Relaxed structures from a DFT study of an adlayer of iPr-amd on Al-terminated θ-CuAl2(001)

They can include metastable forms and reference structures, such as a clean host or a free molecule. Learned potentials proposed many of the starting structures, and made any amorphous part.

A slab (Al80C8Cu30H17N2), relaxed in rev-vdW-DF2 with the first 60 atoms held:
137
Lattice="13.5152 0 0 0 13.5152 0 0 0 27.5" pbc="T T F"
Al 2.275 0.068 6
Al 5.474 0.428 6
Al 13.447 2.275 6
Al 3.131 2.635 6
Al 7.681 2.771 6
Al 10.88 3.131 6
Al 5.338 4.978 6
Al 8.537 5.338 6
Al 13.087 5.474 6
Al 2.771 5.834 6
Al 10.744 7.681 6
Al 0.428 8.041 6
Al 4.978 8.177 6
Al 8.177 8.537 6
Al 2.635 10.384 6
Al 5.834 10.744 6
Al 10.384 10.88 6
Al 0.068 11.24 6
Al 8.041 13.087 6
Al 11.24 13.447 6
Cu 0 0 7.218
Cu 9.461 1.352 7.218
Cu 5.406 2.703 7.218
Cu 1.352 4.055 7.218
Cu 10.812 5.406 7.218
Cu 6.758 6.758 7.218
Cu 2.703 8.109 7.218
Cu 12.164 9.461 7.218
Cu 8.109 10.812 7.218
Cu 4.055 12.164 7.218
Al 3.987 0.924 8.435
Al 7.186 1.284 8.435
Al 11.736 1.419 8.435
Al 1.419 1.779 8.435
Al 9.393 3.627 8.435
Al 12.591 3.987 8.435
Al 3.627 4.122 8.435
Al 6.826 4.482 8.435
Al 1.284 6.33 8.435
Al 4.482 6.69 8.435
Al 9.033 6.826 8.435
Al 12.232 7.186 8.435
Al 6.69 9.033 8.435
Al 9.889 9.393 8.435
Al 0.924 9.529 8.435
Al 4.122 9.889 8.435
Al 12.096 11.736 8.435
Al 1.779 12.096 8.435
Al 6.33 12.232 8.435
Al 9.529 12.591 8.435
Cu 0 0 9.653
Cu 9.461 1.352 9.653
Cu 5.406 2.703 9.653
Cu 1.352 4.055 9.653
Cu 10.812 5.406 9.653
Cu 6.758 6.758 9.653
Cu 2.703 8.109 9.653
Cu 12.164 9.461 9.653
Cu 8.109 10.812 9.653
Cu 4.055 12.164 9.653
Al 2.297 0.073 10.773
Al 5.458 0.413 10.848
Al 3.139 2.595 10.778
Al 7.678 2.773 10.813
Al 10.918 3.122 10.797
Al 5.324 4.973 10.806
Al 8.529 5.306 10.805
Al 13.097 5.479 10.807
Al 2.79 5.82 10.806
Al 10.727 7.693 10.813
Al 0.413 8.021 10.814
Al 4.981 8.211 10.783
Al 8.195 8.535 10.805
Al 2.607 10.399 10.797
Al 5.831 10.762 10.844
Al 10.376 10.9 10.816
Al 0.078 11.244 10.822
Al 7.987 13.092 10.767
Al 11.236 13.428 10.806
Al 13.465 2.265 10.859
Cu 0.017 0.011 12.135
Cu 9.474 1.357 12.105
Cu 5.385 2.646 12.145
Cu 1.373 4.002 12.141
Cu 10.812 5.408 12.117
Cu 6.759 6.729 12.116
Cu 2.672 8.093 12.115
Cu 12.159 9.473 12.135
Cu 4.073 12.153 12.117
Cu 8.053 10.832 12.153
Al 7.188 1.119 12.98
Al 1.758 1.646 13.003
Al 3.665 4.182 13.044
Al 6.583 9.01 13.007
Al 11.747 1.463 13.083
Al 9.357 3.639 13.074
Al 12.581 3.95 13.086
Al 6.857 4.436 13.077
Al 1.237 6.299 13.077
Al 4.474 6.676 13.079
Al 9.045 6.875 13.07
Al 12.279 7.172 13.075
Al 9.861 9.367 13.082
Al 0.948 9.624 13.063
Al 4.102 9.856 13.064
Al 12.014 11.779 13.074
Al 1.809 12.113 13.11
Al 9.508 12.599 13.082
Al 4.273 0.716 13.45
Al 6.249 12.126 13.371
H 3.956 2.455 15.145
H 7.119 10.429 15.123
N 4.766 0.591 15.338
N 6.022 12.136 15.313
C 4.277 1.833 16.008
C 6.738 11.014 15.983
C 5.455 13.15 15.987
H 6.267 2.711 16.09
H 4.961 9.771 16.101
H 2.252 1.085 16.229
H 8.578 12.161 16.205
C 5.348 2.684 16.698
C 5.819 10.044 16.733
C 2.995 1.638 16.823
H 4.977 3.717 16.784
C 8.005 11.4 16.758
H 8.645 10.509 16.858
H 6.377 9.122 16.959
H 2.568 2.623 17.067
C 5.659 13.262 17.479
H 6.61 0.263 17.68
H 5.605 2.342 17.708
H 5.434 10.438 17.684
H 3.147 1.098 17.768
H 7.808 11.779 17.769
H 4.859 0.313 17.956
H 5.708 12.281 17.952

A slab (Al80C8Cu30H17N2), relaxed in rev-vdW-DF2 with the first 60 atoms held:
137
Lattice="13.5152 0 0 0 13.5152 0 0 0 27.5" pbc="T T F"
Al 2.275 0.068 6
Al 5.474 0.428 6
Al 13.447 2.275 6
Al 3.131 2.635 6
Al 7.681 2.771 6
Al 10.88 3.131 6
Al 5.338 4.978 6
Al 8.537 5.338 6
Al 13.087 5.474 6
Al 2.771 5.834 6
Al 10.744 7.681 6
Al 0.428 8.041 6
Al 4.978 8.177 6
Al 8.177 8.537 6
Al 2.635 10.384 6
Al 5.834 10.744 6
Al 10.384 10.88 6
Al 0.068 11.24 6
Al 8.041 13.087 6
Al 11.24 13.447 6
Cu 0 0 7.218
Cu 9.461 1.352 7.218
Cu 5.406 2.703 7.218
Cu 1.352 4.055 7.218
Cu 10.812 5.406 7.218
Cu 6.758 6.758 7.218
Cu 2.703 8.109 7.218
Cu 12.164 9.461 7.218
Cu 8.109 10.812 7.218
Cu 4.055 12.164 7.218
Al 3.987 0.924 8.435
Al 7.186 1.284 8.435
Al 11.736 1.419 8.435
Al 1.419 1.779 8.435
Al 9.393 3.627 8.435
Al 12.591 3.987 8.435
Al 3.627 4.122 8.435
Al 6.826 4.482 8.435
Al 1.284 6.33 8.435
Al 4.482 6.69 8.435
Al 9.033 6.826 8.435
Al 12.232 7.186 8.435
Al 6.69 9.033 8.435
Al 9.889 9.393 8.435
Al 0.924 9.529 8.435
Al 4.122 9.889 8.435
Al 12.096 11.736 8.435
Al 1.779 12.096 8.435
Al 6.33 12.232 8.435
Al 9.529 12.591 8.435
Cu 0 0 9.653
Cu 9.461 1.352 9.653
Cu 5.406 2.703 9.653
Cu 1.352 4.055 9.653
Cu 10.812 5.406 9.653
Cu 6.758 6.758 9.653
Cu 2.703 8.109 9.653
Cu 12.164 9.461 9.653
Cu 8.109 10.812 9.653
Cu 4.055 12.164 9.653
Al 2.298 0.072 10.773
Al 5.458 0.412 10.847
Al 3.139 2.594 10.777
Al 7.677 2.773 10.814
Al 10.917 3.122 10.797
Al 5.324 4.973 10.807
Al 8.529 5.306 10.805
Al 13.096 5.478 10.807
Al 2.789 5.819 10.807
Al 10.727 7.692 10.813
Al 0.413 8.021 10.814
Al 4.981 8.21 10.784
Al 8.195 8.535 10.806
Al 2.607 10.398 10.797
Al 5.831 10.761 10.843
Al 10.376 10.9 10.816
Al 0.078 11.244 10.822
Al 7.987 13.093 10.767
Al 11.236 13.428 10.806
Al 13.464 2.266 10.858
Cu 0.016 0.011 12.134
Cu 9.473 1.357 12.106
Cu 5.384 2.644 12.146
Cu 1.372 4.002 12.141
Cu 10.811 5.407 12.117
Cu 6.759 6.73 12.116
Cu 2.673 8.092 12.115
Cu 12.16 9.472 12.134
Cu 4.073 12.151 12.117
Cu 8.052 10.833 12.153
Al 7.187 1.12 12.982
Al 1.758 1.645 12.999
Al 3.664 4.179 13.046
Al 6.583 9.011 13.01
Al 11.747 1.464 13.083
Al 9.355 3.639 13.074
Al 12.58 3.95 13.087
Al 6.855 4.436 13.078
Al 1.236 6.299 13.078
Al 4.473 6.674 13.079
Al 9.045 6.875 13.071
Al 12.278 7.171 13.075
Al 9.862 9.367 13.082
Al 0.947 9.622 13.064
Al 4.103 9.856 13.066
Al 12.017 11.777 13.074
Al 1.808 12.111 13.108
Al 9.513 12.598 13.079
Al 4.274 0.713 13.45
Al 6.249 12.125 13.37
H 7.207 10.483 15.117
H 3.897 2.421 15.162
N 4.743 0.571 15.342
N 6.034 12.138 15.313
C 4.218 1.793 16.02
C 6.8 11.047 15.979
C 5.441 13.137 15.989
H 6.188 2.708 16.149
H 5.076 9.73 16.107
H 2.206 0.999 16.201
H 8.582 12.282 16.207
C 5.26 2.657 16.739
C 5.932 10.031 16.73
C 2.927 1.562 16.813
H 4.867 3.682 16.83
H 8.732 10.632 16.846
C 8.049 11.49 16.755
H 6.53 9.13 16.936
H 2.475 2.535 17.061
C 5.622 13.234 17.486
H 6.551 0.264 17.711
H 5.547 10.396 17.692
H 3.076 1.015 17.754
H 5.505 2.309 17.75
H 7.835 11.85 17.769
H 5.696 12.247 17.943
H 4.795 0.25 17.958

A slab (Al80C8Cu30H17N2), relaxed in rev-vdW-DF2 with the first 60 atoms held:
137
Lattice="13.5152 0 0 0 13.5152 0 0 0 27.5" pbc="T T F"
Al 2.275 0.068 6
Al 5.474 0.428 6
Al 13.447 2.275 6
Al 3.131 2.635 6
Al 7.681 2.771 6
Al 10.88 3.131 6
Al 5.338 4.978 6
Al 8.537 5.338 6
Al 13.087 5.474 6
Al 2.771 5.834 6
Al 10.744 7.681 6
Al 0.428 8.041 6
Al 4.978 8.177 6
Al 8.177 8.537 6
Al 2.635 10.384 6
Al 5.834 10.744 6
Al 10.384 10.88 6
Al 0.068 11.24 6
Al 8.041 13.087 6
Al 11.24 13.447 6
Cu 0 0 7.218
Cu 9.461 1.352 7.218
Cu 5.406 2.703 7.218
Cu 1.352 4.055 7.218
Cu 10.812 5.406 7.218
Cu 6.758 6.758 7.218
Cu 2.703 8.109 7.218
Cu 12.164 9.461 7.218
Cu 8.109 10.812 7.218
Cu 4.055 12.164 7.218
Al 3.987 0.924 8.435
Al 7.186 1.284 8.435
Al 11.736 1.419 8.435
Al 1.419 1.779 8.435
Al 9.393 3.627 8.435
Al 12.591 3.987 8.435
Al 3.627 4.122 8.435
Al 6.826 4.482 8.435
Al 1.284 6.33 8.435
Al 4.482 6.69 8.435
Al 9.033 6.826 8.435
Al 12.232 7.186 8.435
Al 6.69 9.033 8.435
Al 9.889 9.393 8.435
Al 0.924 9.529 8.435
Al 4.122 9.889 8.435
Al 12.096 11.736 8.435
Al 1.779 12.096 8.435
Al 6.33 12.232 8.435
Al 9.529 12.591 8.435
Cu 0 0 9.653
Cu 9.461 1.352 9.653
Cu 5.406 2.703 9.653
Cu 1.352 4.055 9.653
Cu 10.812 5.406 9.653
Cu 6.758 6.758 9.653
Cu 2.703 8.109 9.653
Cu 12.164 9.461 9.653
Cu 8.109 10.812 9.653
Cu 4.055 12.164 9.653
Al 2.298 0.072 10.774
Al 5.46 0.413 10.848
Al 3.139 2.595 10.779
Al 7.677 2.77 10.815
Al 10.918 3.121 10.797
Al 5.324 4.972 10.807
Al 8.529 5.304 10.804
Al 13.096 5.478 10.807
Al 2.789 5.819 10.807
Al 10.727 7.692 10.813
Al 0.413 8.021 10.814
Al 4.98 8.21 10.782
Al 8.195 8.535 10.806
Al 2.608 10.398 10.798
Al 5.832 10.763 10.848
Al 10.375 10.899 10.817
Al 0.079 11.243 10.822
Al 7.987 13.094 10.767
Al 11.235 13.427 10.805
Al 13.465 2.265 10.857
Cu 0.015 0.008 12.133
Cu 9.474 1.357 12.105
Cu 5.385 2.645 12.149
Cu 1.373 4.003 12.141
Cu 10.811 5.406 12.117
Cu 6.759 6.729 12.115
Cu 2.672 8.091 12.114
Cu 12.159 9.472 12.134
Cu 4.076 12.151 12.116
Cu 8.05 10.832 12.156
Al 7.191 1.122 12.989
Al 1.748 1.647 13.001
Al 3.665 4.179 13.049
Al 6.578 9.008 13.006
Al 11.748 1.462 13.082
Al 9.357 3.637 13.074
Al 12.581 3.949 13.086
Al 6.859 4.438 13.076
Al 1.236 6.299 13.078
Al 4.473 6.675 13.079
Al 9.045 6.873 13.07
Al 12.277 7.171 13.075
Al 9.861 9.365 13.082
Al 0.948 9.623 13.064
Al 4.098 9.856 13.071
Al 12.014 11.777 13.074
Al 1.81 12.112 13.108
Al 9.51 12.599 13.078
Al 4.271 0.72 13.44
Al 6.258 12.141 13.375
H 7.024 10.362 15.12
H 3.755 2.346 15.196
N 4.683 0.532 15.337
N 5.97 12.097 15.311
H 6.038 2.793 15.941
C 4.146 1.736 16.038
C 6.686 10.974 15.98
H 8.591 12.021 15.994
C 5.302 13.044 15.988
H 4.866 9.822 16.283
H 2.202 0.836 16.398
C 5.228 2.62 16.667
C 7.99 11.394 16.67
C 5.814 10.022 16.806
C 2.913 1.497 16.917
H 4.791 3.598 16.925
H 6.342 9.062 16.913
H 8.58 10.495 16.907
H 2.409 2.46 17.094
C 5.191 12.957 17.492
H 5.673 2.205 17.582
H 7.842 11.951 17.606
H 4.276 12.402 17.749
H 5.588 10.388 17.815
H 3.144 1.058 17.896
H 6.037 12.436 17.938
H 5.12 0.427 17.953

A slab (Al80C8Cu30H17N2), relaxed in rev-vdW-DF2 with the first 60 atoms held:
137
Lattice="13.5152 0 0 0 13.5152 0 0 0 27.5" pbc="T T F"
Al 2.275 0.068 6
Al 5.474 0.428 6
Al 13.447 2.275 6
Al 3.131 2.635 6
Al 7.681 2.771 6
Al 10.88 3.131 6
Al 5.338 4.978 6
Al 8.537 5.338 6
Al 13.087 5.474 6
Al 2.771 5.834 6
Al 10.744 7.681 6
Al 0.428 8.041 6
Al 4.978 8.177 6
Al 8.177 8.537 6
Al 2.635 10.384 6
Al 5.834 10.744 6
Al 10.384 10.88 6
Al 0.068 11.24 6
Al 8.041 13.087 6
Al 11.24 13.447 6
Cu 0 0 7.218
Cu 9.461 1.352 7.218
Cu 5.406 2.703 7.218
Cu 1.352 4.055 7.218
Cu 10.812 5.406 7.218
Cu 6.758 6.758 7.218
Cu 2.703 8.109 7.218
Cu 12.164 9.461 7.218
Cu 8.109 10.812 7.218
Cu 4.055 12.164 7.218
Al 3.987 0.924 8.435
Al 7.186 1.284 8.435
Al 11.736 1.419 8.435
Al 1.419 1.779 8.435
Al 9.393 3.627 8.435
Al 12.591 3.987 8.435
Al 3.627 4.122 8.435
Al 6.826 4.482 8.435
Al 1.284 6.33 8.435
Al 4.482 6.69 8.435
Al 9.033 6.826 8.435
Al 12.232 7.186 8.435
Al 6.69 9.033 8.435
Al 9.889 9.393 8.435
Al 0.924 9.529 8.435
Al 4.122 9.889 8.435
Al 12.096 11.736 8.435
Al 1.779 12.096 8.435
Al 6.33 12.232 8.435
Al 9.529 12.591 8.435
Cu 0 0 9.653
Cu 9.461 1.352 9.653
Cu 5.406 2.703 9.653
Cu 1.352 4.055 9.653
Cu 10.812 5.406 9.653
Cu 6.758 6.758 9.653
Cu 2.703 8.109 9.653
Cu 12.164 9.461 9.653
Cu 8.109 10.812 9.653
Cu 4.055 12.164 9.653
Al 8.517 5.29 10.745
Al 2.285 0.07 10.829
Al 5.478 0.411 10.812
Al 13.435 2.289 10.819
Al 3.123 2.627 10.822
Al 7.676 2.767 10.831
Al 10.902 3.13 10.817
Al 5.301 4.995 10.797
Al 13.083 5.506 10.785
Al 0.409 8.028 10.778
Al 4.99 8.187 10.785
Al 5.842 10.708 10.774
Al 10.375 10.842 10.838
Al 0.116 11.223 10.78
Al 8.012 13.094 10.798
Al 11.23 13.408 10.818
Al 2.754 5.851 10.872
Al 10.73 7.7 10.883
Al 8.201 8.545 10.882
Al 2.657 10.364 10.866
Cu 0.01 0.004 12.129
Cu 9.458 1.356 12.142
Cu 5.405 2.695 12.13
Cu 1.347 4.101 12.148
Cu 10.842 5.432 12.121
Cu 6.745 6.805 12.116
Cu 12.137 9.474 12.078
Cu 8.146 10.812 12.085
Cu 4.053 12.116 12.141
Cu 2.708 8.11 12.16
Al 0.952 6.462 13.037
Al 9.008 6.763 12.966
Al 4.462 9.77 13.039
Al 3.945 0.908 13.085
Al 7.147 1.174 13.081
Al 11.764 1.496 13.077
Al 1.475 1.79 13.081
Al 9.331 3.669 13.055
Al 12.588 3.989 13.108
Al 3.658 4.192 13.086
Al 6.839 4.498 13.066
Al 4.493 6.677 13.113
Al 0.881 9.51 13.086
Al 12.094 11.736 13.061
Al 1.742 11.991 13.082
Al 6.335 12.186 13.075
Al 9.586 12.577 13.057
Al 11.943 7.368 13.398
Al 7.028 9 13.4
Al 9.994 9.707 13.575
C 9.324 7.701 14.776
N 10.762 8.18 14.8
N 8.458 8.943 14.799
H 7.457 11.473 15.548
H 13.07 9.618 15.561
H 9.614 5.758 15.69
H 7.932 6.314 15.689
C 8.975 6.644 15.821
H 9.189 11.368 15.945
H 13.099 7.078 16
H 5.931 9.449 16.007
H 11.612 10.556 15.965
C 11.366 8.39 16.168
C 8.105 9.479 16.166
C 12.201 9.665 16.239
C 8.188 11.001 16.226
H 11.627 6.248 16.557
C 12.195 7.186 16.622
H 6.626 7.91 16.572
C 6.725 9.003 16.629
H 9.087 6.985 16.866
H 10.54 8.509 16.884
H 8.845 9.089 16.881
H 7.969 11.352 17.246
H 12.585 9.81 17.26
H 12.52 7.319 17.665
H 6.546 9.309 17.672

A slab (Al80C8Cu30H17N2), relaxed in rev-vdW-DF2 with the first 60 atoms held:
137
Lattice="13.5152 0 0 0 13.5152 0 0 0 27.5" pbc="T T F"
Al 2.275 0.068 6
Al 5.474 0.428 6
Al 13.447 2.275 6
Al 3.131 2.635 6
Al 7.681 2.771 6
Al 10.88 3.131 6
Al 5.338 4.978 6
Al 8.537 5.338 6
Al 13.087 5.474 6
Al 2.771 5.834 6
Al 10.744 7.681 6
Al 0.428 8.041 6
Al 4.978 8.177 6
Al 8.177 8.537 6
Al 2.635 10.384 6
Al 5.834 10.744 6
Al 10.384 10.88 6
Al 0.068 11.24 6
Al 8.041 13.087 6
Al 11.24 13.447 6
Cu 0 0 7.218
Cu 9.461 1.352 7.218
Cu 5.406 2.703 7.218
Cu 1.352 4.055 7.218
Cu 10.812 5.406 7.218
Cu 6.758 6.758 7.218
Cu 2.703 8.109 7.218
Cu 12.164 9.461 7.218
Cu 8.109 10.812 7.218
Cu 4.055 12.164 7.218
Al 3.987 0.924 8.435
Al 7.186 1.284 8.435
Al 11.736 1.419 8.435
Al 1.419 1.779 8.435
Al 9.393 3.627 8.435
Al 12.591 3.987 8.435
Al 3.627 4.122 8.435
Al 6.826 4.482 8.435
Al 1.284 6.33 8.435
Al 4.482 6.69 8.435
Al 9.033 6.826 8.435
Al 12.232 7.186 8.435
Al 6.69 9.033 8.435
Al 9.889 9.393 8.435
Al 0.924 9.529 8.435
Al 4.122 9.889 8.435
Al 12.096 11.736 8.435
Al 1.779 12.096 8.435
Al 6.33 12.232 8.435
Al 9.529 12.591 8.435
Cu 0 0 9.653
Cu 9.461 1.352 9.653
Cu 5.406 2.703 9.653
Cu 1.352 4.055 9.653
Cu 10.812 5.406 9.653
Cu 6.758 6.758 9.653
Cu 2.703 8.109 9.653
Cu 12.164 9.461 9.653
Cu 8.109 10.812 9.653
Cu 4.055 12.164 9.653
Al 2.279 0.103 10.777
Al 5.498 0.424 10.799
Al 13.423 2.288 10.8
Al 3.126 2.653 10.841
Al 7.676 2.79 10.812
Al 10.891 3.132 10.816
Al 5.271 4.989 10.776
Al 8.533 5.319 10.805
Al 13.114 5.475 10.753
Al 0.438 8.001 10.755
Al 4.965 8.17 10.823
Al 8.209 8.526 10.8
Al 2.625 10.383 10.798
Al 5.824 10.705 10.803
Al 10.393 10.879 10.809
Al 0.088 11.23 10.797
Al 8.027 13.094 10.813
Al 11.224 13.422 10.81
Al 2.739 5.825 10.853
Al 10.758 7.672 10.86
Cu 9.458 1.357 12.13
Cu 5.355 2.723 12.146
Cu 1.371 4.05 12.132
Cu 10.836 5.421 12.133
Cu 6.758 6.76 12.111
Cu 12.19 9.396 12.145
Cu 8.107 10.807 12.119
Cu 4.061 12.135 12.11
Cu 13.483 13.499 12.111
Cu 2.661 8.041 12.167
Al 3.879 0.901 12.993
Al 4.465 6.527 13.005
Al 12.644 7.026 12.957
Al 0.973 9.633 13.007
Al 7.164 1.252 13.075
Al 11.752 1.494 13.067
Al 1.397 1.746 13.072
Al 9.338 3.661 13.077
Al 12.61 3.979 13.087
Al 6.838 4.481 13.06
Al 9.039 6.864 13.084
Al 6.64 9.044 13.074
Al 9.879 9.35 13.088
Al 4.138 9.844 13.079
Al 12.056 11.698 13.075
Al 1.784 12.115 13.086
Al 6.343 12.278 13.068
Al 9.581 12.569 13.073
Al 3.556 4.002 13.362
Al 1.619 6.079 13.583
H 4.919 2.579 14.991
H 0.559 8.258 15.218
N 3.397 3.899 15.301
N 1.898 5.707 15.514
H 12.641 6.189 15.712
C 4.399 2.959 15.89
H 2.207 8.373 15.903
H 2.921 1.359 16.061
C 2.638 4.71 16.052
C 1.179 8.04 16.104
H 5.886 4.525 16.15
H 4.58 0.89 16.49
C 1.133 6.559 16.475
C 3.835 1.698 16.57
C 13.208 6.067 16.649
C 5.5 3.653 16.7
H 6.336 2.951 16.847
H 13.172 5.001 16.92
H 0.772 8.637 16.935
H 12.697 6.644 17.434
H 1.631 6.502 17.45
H 3.615 1.823 17.64
C 2.604 4.505 17.553
H 5.168 3.989 17.692
H 3.071 3.566 17.835
H 1.571 4.485 17.923
H 3.133 5.316 18.078

A slab (Al80C16Cu30H34N4), relaxed in rev-vdW-DF2 with the first 60 atoms held:
164
Lattice="13.5152 0 0 0 13.5152 0 0 0 27.5" pbc="T T F"
Al 2.275 0.068 6
Al 5.474 0.428 6
Al 13.447 2.275 6
Al 3.131 2.635 6
Al 7.681 2.771 6
Al 10.88 3.131 6
Al 5.338 4.978 6
Al 8.537 5.338 6
Al 13.087 5.474 6
Al 2.771 5.834 6
Al 10.744 7.681 6
Al 0.428 8.041 6
Al 4.978 8.177 6
Al 8.177 8.537 6
Al 2.635 10.384 6
Al 5.834 10.744 6
Al 10.384 10.88 6
Al 0.068 11.24 6
Al 8.041 13.087 6
Al 11.24 13.447 6
Cu 0 0 7.218
Cu 9.461 1.352 7.218
Cu 5.406 2.703 7.218
Cu 1.352 4.055 7.218
Cu 10.812 5.406 7.218
Cu 6.758 6.758 7.218
Cu 2.703 8.109 7.218
Cu 12.164 9.461 7.218
Cu 8.109 10.812 7.218
Cu 4.055 12.164 7.218
Al 3.987 0.924 8.435
Al 7.186 1.284 8.435
Al 11.736 1.419 8.435
Al 1.419 1.779 8.435
Al 9.393 3.627 8.435
Al 12.591 3.987 8.435
Al 3.627 4.122 8.435
Al 6.826 4.482 8.435
Al 1.284 6.33 8.435
Al 4.482 6.69 8.435
Al 9.033 6.826 8.435
Al 12.232 7.186 8.435
Al 6.69 9.033 8.435
Al 9.889 9.393 8.435
Al 0.924 9.529 8.435
Al 4.122 9.889 8.435
Al 12.096 11.736 8.435
Al 1.779 12.096 8.435
Al 6.33 12.232 8.435
Al 9.529 12.591 8.435
Cu 0 0 9.653
Cu 9.461 1.352 9.653
Cu 5.406 2.703 9.653
Cu 1.352 4.055 9.653
Cu 10.812 5.406 9.653
Cu 6.758 6.758 9.653
Cu 2.703 8.109 9.653
Cu 12.164 9.461 9.653
Cu 8.109 10.812 9.653
Cu 4.055 12.164 9.653
Al 0.133 11.21 10.725
Al 2.285 0.11 10.805
Al 5.492 0.417 10.827
Al 13.419 2.279 10.783
Al 7.693 2.826 10.781
Al 10.891 3.114 10.782
Al 5.326 5.013 10.808
Al 2.779 5.846 10.784
Al 10.723 7.692 10.788
Al 0.417 8 10.796
Al 8.194 8.547 10.781
Al 5.805 10.688 10.767
Al 8.056 13.082 10.83
Al 3.128 2.664 10.876
Al 8.555 5.376 10.87
Al 13.078 5.452 10.878
Al 4.971 8.156 10.852
Al 2.672 10.365 10.865
Al 10.373 10.899 10.874
Al 11.209 13.434 10.877
Cu 13.466 0.05 12.116
Cu 9.421 1.323 12.077
Cu 2.719 8.129 12.132
Cu 12.104 9.438 12.111
Cu 8.11 10.854 12.076
Cu 5.378 2.748 12.15
Cu 1.33 4.058 12.162
Cu 10.813 5.416 12.162
Cu 6.758 6.767 12.157
Cu 4.035 12.117 12.173
Al 12.143 11.712 12.942
Al 7.144 1.261 13.046
Al 12.475 3.657 13.04
Al 3.702 4.473 13.015
Al 6.955 4.453 13.047
Al 9.127 7.164 13.04
Al 6.619 9.109 12.97
Al 1.683 12.031 12.991
Al 3.915 0.94 13.094
Al 1.423 1.772 13.109
Al 9.431 3.581 13.096
Al 1.276 6.36 13.11
Al 12.287 7.178 13.099
Al 0.876 9.53 13.052
Al 6.323 12.243 13.062
Al 11.523 1.137 13.392
Al 4.534 7.034 13.445
Al 9.917 9.719 13.385
Al 4.053 9.882 13.379
Al 9.19 12.686 13.564
N 9.985 11.137 14.796
C 11.206 12.026 14.758
N 10.707 13.457 14.789
H 5.718 5.714 15.132
H 2.994 11.494 15.161
N 4.749 7.5 15.338
N 3.907 9.678 15.323
H 7.503 10.057 15.545
H 9.208 2.204 15.566
H 13.151 12.358 15.642
H 12.627 10.665 15.655
C 12.28 11.701 15.791
H 8.313 0.721 15.973
H 11.753 2.3 16
C 5.444 6.355 15.997
H 7.367 7.366 16.02
C 4.405 8.621 15.992
H 9.604 8.591 15.979
C 3.341 10.871 16.01
H 7.565 11.786 15.958
H 5.216 11.963 16.083
C 10.486 0.532 16.16
C 9.189 1.333 16.242
H 1.38 9.97 16.204
C 7.957 10.793 16.231
C 9.48 10.76 16.164
H 3.608 5.23 16.265
H 12.623 0.845 16.54
C 11.671 1.389 16.616
H 11.102 9.34 16.578
C 10.005 9.395 16.62
H 7.371 5.744 16.742
C 6.79 6.676 16.655
C 4.351 11.768 16.735
C 4.518 5.469 16.837
C 2.068 10.579 16.811
H 11.953 11.809 16.841
H 9.847 11.509 16.882
H 10.392 13.214 16.872
H 1.563 11.528 17.047
H 3.874 12.737 16.951
H 5.033 4.522 17.066
H 9.043 1.71 17.267
H 7.619 10.561 17.254
C 4.673 8.731 17.475
H 5.68 9.15 17.626
H 11.536 1.7 17.663
H 6.705 7.108 17.661
H 9.69 9.19 17.656
H 4.717 11.355 17.684
H 4.214 5.921 17.791
H 2.241 10.055 17.76
H 4.633 7.76 17.971
H 3.965 9.394 17.97
